Relaxed surfaces of ZrGa3 (I4/mmm)

Miller indices refer to the conventional cell with roughly a = 3.9 Å, c = 9.1 Å. A slab's termination, or an adsorbate's site, needn't be the most stable one. Unless it was free, the lattice is the bulk crystal's, which may come from another functional.

A (101) slab (24 Ga and 8 Zr atoms), relaxed in r2SCAN:
32
Lattice="5.3227 0 0 -2.4897 7.2313 0 0 0 29.2913" pbc="T T F"
Ga 2.244 5.347 7.781
Ga 2.789 3.013 8.465
Ga -1.171 6.781 8.484
Zr 0.026 4.256 9.219
Zr 3.893 0.475 9.258
Ga 1.191 1.645 10.028
Ga 2.662 5.184 10.34
Ga 4.007 2.618 11.031
Ga -0.081 6.278 11.064
Ga 5.157 0.081 11.965
Ga 1.228 3.673 11.955
Zr 2.507 1.124 12.824
Zr -1.415 4.701 12.866
Ga -0.163 2.14 13.759
Ga 1.252 5.776 13.756
Ga 2.44 3.203 14.637
Ga -1.366 6.803 14.654
Ga 3.726 0.635 15.532
Ga -0.179 4.23 15.535
Zr 2.488 5.305 16.426
Zr 1.056 1.65 16.467
Ga 3.728 2.694 17.327
Ga -0.155 6.333 17.336
Ga 1.154 3.729 18.227
Ga 4.878 0.157 18.26
Ga -1.589 4.822 18.952
Ga 2.372 1.13 19.263
Zr -0.33 2.3 20.034
Zr 1.047 5.75 20.072
Ga 2.244 3.226 20.807
Ga -1.716 6.993 20.826
Ga -1.171 4.659 21.51

A (101) slab (12 Ga and 4 Zr atoms), relaxed in r2SCAN with the first 6 atoms held:
16
Lattice="3.8832 0 0 -1.9416 4.956 0 0 0 28.3981" pbc="T T F"
Ga 1.942 4.772 11.966
Zr 1.942 1.913 12.859
Ga 0 4.011 13.752
Ga 0 1.153 14.646
Ga 1.942 3.25 15.539
Zr 1.942 0.392 16.432
Ga 1.942 0.145 7.74
Ga 0 1.539 8.403
Zr 1.942 3.468 9.183
Ga 1.942 0.588 10.304
Ga 0 2.774 11.068
Ga 0 2.502 17.33
Ga 1.942 4.63 18.256
Ga 1.942 1.8 19.171
Zr 0 3.835 20.045
Ga 0 0.919 20.72

A (112) slab (21 Ga and 7 Zr atoms), relaxed in r2SCAN:
28
Lattice="5.3227 0 0 0 5.4917 0 0 0 29.1137" pbc="T T F"
Ga 1.927 0 7.425
Ga 4.094 1.472 7.539
Ga 4.094 4.019 7.539
Zr 1.418 2.746 7.606
Zr 0.044 0 9.701
Ga 2.663 1.392 9.895
Ga 5.294 2.746 9.891
Ga 2.663 4.1 9.895
Ga 3.981 0 12.194
Ga 1.256 1.373 12.211
Zr 3.912 2.746 12.218
Ga 1.256 4.119 12.211
Zr 2.49 0 14.557
Ga 5.151 1.381 14.557
Ga 2.49 2.746 14.557
Ga 5.151 4.111 14.557
Ga 0.998 0 16.92
Ga 3.723 1.373 16.903
Zr 1.067 2.746 16.895
Ga 3.723 4.119 16.903
Ga 2.317 1.392 19.219
Ga 5.008 2.746 19.223
Ga 2.317 4.1 19.219
Zr 4.936 0 19.413
Zr 3.562 2.746 21.508
Ga 0.885 1.472 21.574
Ga 0.885 4.019 21.574
Ga 3.052 0 21.689

A (100) slab (42 Ga and 14 Zr atoms), relaxed in r2SCAN:
56
Lattice="7.7665 0 0 3.8832 9.1196 0 0 0 26.6497" pbc="T T F"
Ga 3.88 3.635 7.416
Ga 7.763 5.479 7.416
Ga 1.915 2.073 7.508
Ga 5.844 2.073 7.508
Ga 5.799 7.041 7.508
Ga 9.727 7.041 7.508
Zr 7.763 9.117 7.492
Zr 11.646 9.117 7.566
Ga 7.763 2.343 9.304
Zr 5.821 4.557 9.3
Zr 9.705 4.557 9.3
Ga 3.88 6.772 9.304
Ga 5.846 9.117 9.458
Ga 9.68 9.117 9.458
Ga 3.88 2.186 9.567
Ga 7.763 6.929 9.567
Ga 7.763 4.447 11.299
Ga 3.88 4.667 11.299
Zr 11.646 9.117 11.345
Ga 1.919 2.295 11.368
Ga 5.84 2.295 11.368
Ga 5.802 6.819 11.368
Ga 9.724 6.819 11.368
Zr 7.763 9.117 11.421
Ga 3.88 2.299 13.291
Ga 7.763 2.299 13.309
Zr 5.821 4.557 13.3
Zr 9.705 4.557 13.3
Ga 3.88 6.815 13.309
Ga 7.763 6.815 13.291
Ga 5.821 9.117 13.3
Ga 9.705 9.117 13.3
Ga 1.957 2.295 15.232
Ga 5.802 2.295 15.232
Ga 5.84 6.819 15.232
Ga 9.686 6.819 15.232
Zr 11.646 9.117 15.179
Ga 3.88 4.447 15.301
Ga 7.763 4.667 15.301
Zr 7.763 9.117 15.255
Ga 7.763 2.186 17.034
Ga 3.88 6.929 17.034
Ga 5.797 9.117 17.142
Ga 9.729 9.117 17.142
Ga 3.88 2.343 17.296
Zr 5.821 4.557 17.3
Zr 9.705 4.557 17.3
Ga 7.763 6.772 17.296
Zr 7.763 9.117 19.034
Ga 1.961 2.073 19.093
Ga 5.799 2.073 19.093
Ga 5.844 7.041 19.093
Ga 9.682 7.041 19.093
Zr 11.646 9.117 19.108
Ga 7.763 3.635 19.185
Ga 3.88 5.479 19.185

A (213) slab (42 Ga and 14 Zr atoms), relaxed in r2SCAN:
56
Lattice="8.6832 0 0 -1.7366 10.5029 0 0 0 25.5554" pbc="T T F"
Ga 0.098 3.921 7.863
Ga 6.945 5.582 7.901
Ga -0.874 9.451 8.038
Zr 1.686 1.659 8.341
Zr 0.655 6.971 8.322
Ga 1.658 9.663 8.63
Ga 2.407 4.642 8.696
Ga 3.42 7.203 8.861
Ga 4.429 1.511 9.009
Ga 5.089 4.913 9.366
Ga 4.462 10.158 9.401
Zr 6.95 2.605 9.731
Zr 6.101 7.771 9.719
Ga 8.635 0.223 10.123
Ga -0.777 5.42 10.295
Ga 0.828 2.986 10.535
Ga -0.028 8.378 10.519
Ga 2.548 0.578 10.921
Ga 1.726 5.925 10.927
Zr 3.475 3.397 11.093
Zr 2.616 8.7 11.239
Ga 4.338 6.287 11.618
Ga 5.213 1.009 11.713
Ga 6.05 3.9 11.999
Ga 5.195 9.157 12.037
Ga 7.8 1.466 12.4
Ga 6.924 6.712 12.403
Zr 0.006 4.293 12.764
Zr -0.875 9.573 12.792
Ga 1.752 1.897 13.156
Ga 0.891 7.154 13.152
Ga 2.62 4.709 13.519
Ga 1.765 9.966 13.556
Ga 4.338 2.354 13.843
Ga 3.476 7.579 13.938
Zr 5.199 5.166 14.317
Zr 4.34 10.469 14.463
Ga 7.004 2.785 14.635
Ga 6.089 7.941 14.629
Ga 0.04 0.377 15.02
Ga -0.84 5.488 15.036
Ga -0.092 8.446 15.26
Ga 0.916 3.14 15.432
Zr 2.602 0.758 15.825
Zr 1.714 6.095 15.836
Ga 3.353 3.708 16.155
Ga 2.726 8.953 16.189
Ga 5.122 1.852 16.546
Ga 4.395 6.663 16.694
Ga 6.157 4.203 16.925
Ga 5.408 9.224 16.859
Zr 7.865 1.704 17.214
Zr 7.16 6.895 17.233
Ga 0.006 4.415 17.517
Ga 0.87 8.284 17.654
Ga -0.966 9.945 17.693
